Relaxed structures: BaCuGaP2

In BaCuGaP2, one Ga atom in 5 was replaced by Ge or Cd. All runs used one cell of 25 atoms, in which the atoms and the lattice relaxed.

BaCuGaP2 (I-4m2), relaxed in PBE (VASP):
{"group": "I-4m2", "cell": {"a": 3.967, "c": 13.289}, "sites": [["Ba", "2b", 0, 0, 0.5], ["Cu", "2d", 0, 0.5, 0.75], ["Ga", "2c", 0, 0.5, 0.25], ["P", "4e", 0, 0, 0.1402]]}

Ge substituting for Ga in BaCuGaP2 (I-4m2), 1 in 5, relaxed in PBE (VASP):
{"group": "I-4", "cell": {"a": 8.941, "c": 13.187}, "sites": [["Ba", "2b", 0, 0, 0.5], ["Ba", "8g", 0.0998, 0.7005, 0.001], ["Cu", "2c", 0, 0.5, 0.25], ["Cu", "8g", 0.1016, 0.1961, 0.7496], ["Ga", "8g", 0.0977, 0.2011, 0.2491], ["Ge", "2d", 0, 0.5, 0.75], ["P", "4e", 0, 0, 0.1399], ["P", "8g", 0.1008, 0.6987, 0.3605], ["P", "8g", 0.1009, 0.702, 0.6419]]}

Cd substituting for Ga in BaCuGaP2 (I-4m2), 1 in 5, relaxed in PBE (VASP):
{"group": "I-4", "cell": {"a": 8.946, "c": 13.311}, "sites": [["Ba", "2b", 0, 0, 0.5], ["Ba", "8g", 0.0991, 0.6985, 0.9957], ["Cd", "2d", 0, 0.5, 0.75], ["Cu", "2c", 0, 0.5, 0.25], ["Cu", "8g", 0.1012, 0.198, 0.75], ["Ga", "8g", 0.0931, 0.201, 0.2504], ["P", "4e", 0, 0, 0.1407], ["P", "8g", 0.1056, 0.6956, 0.3588], ["P", "8g", 0.1086, 0.7162, 0.6379]]}
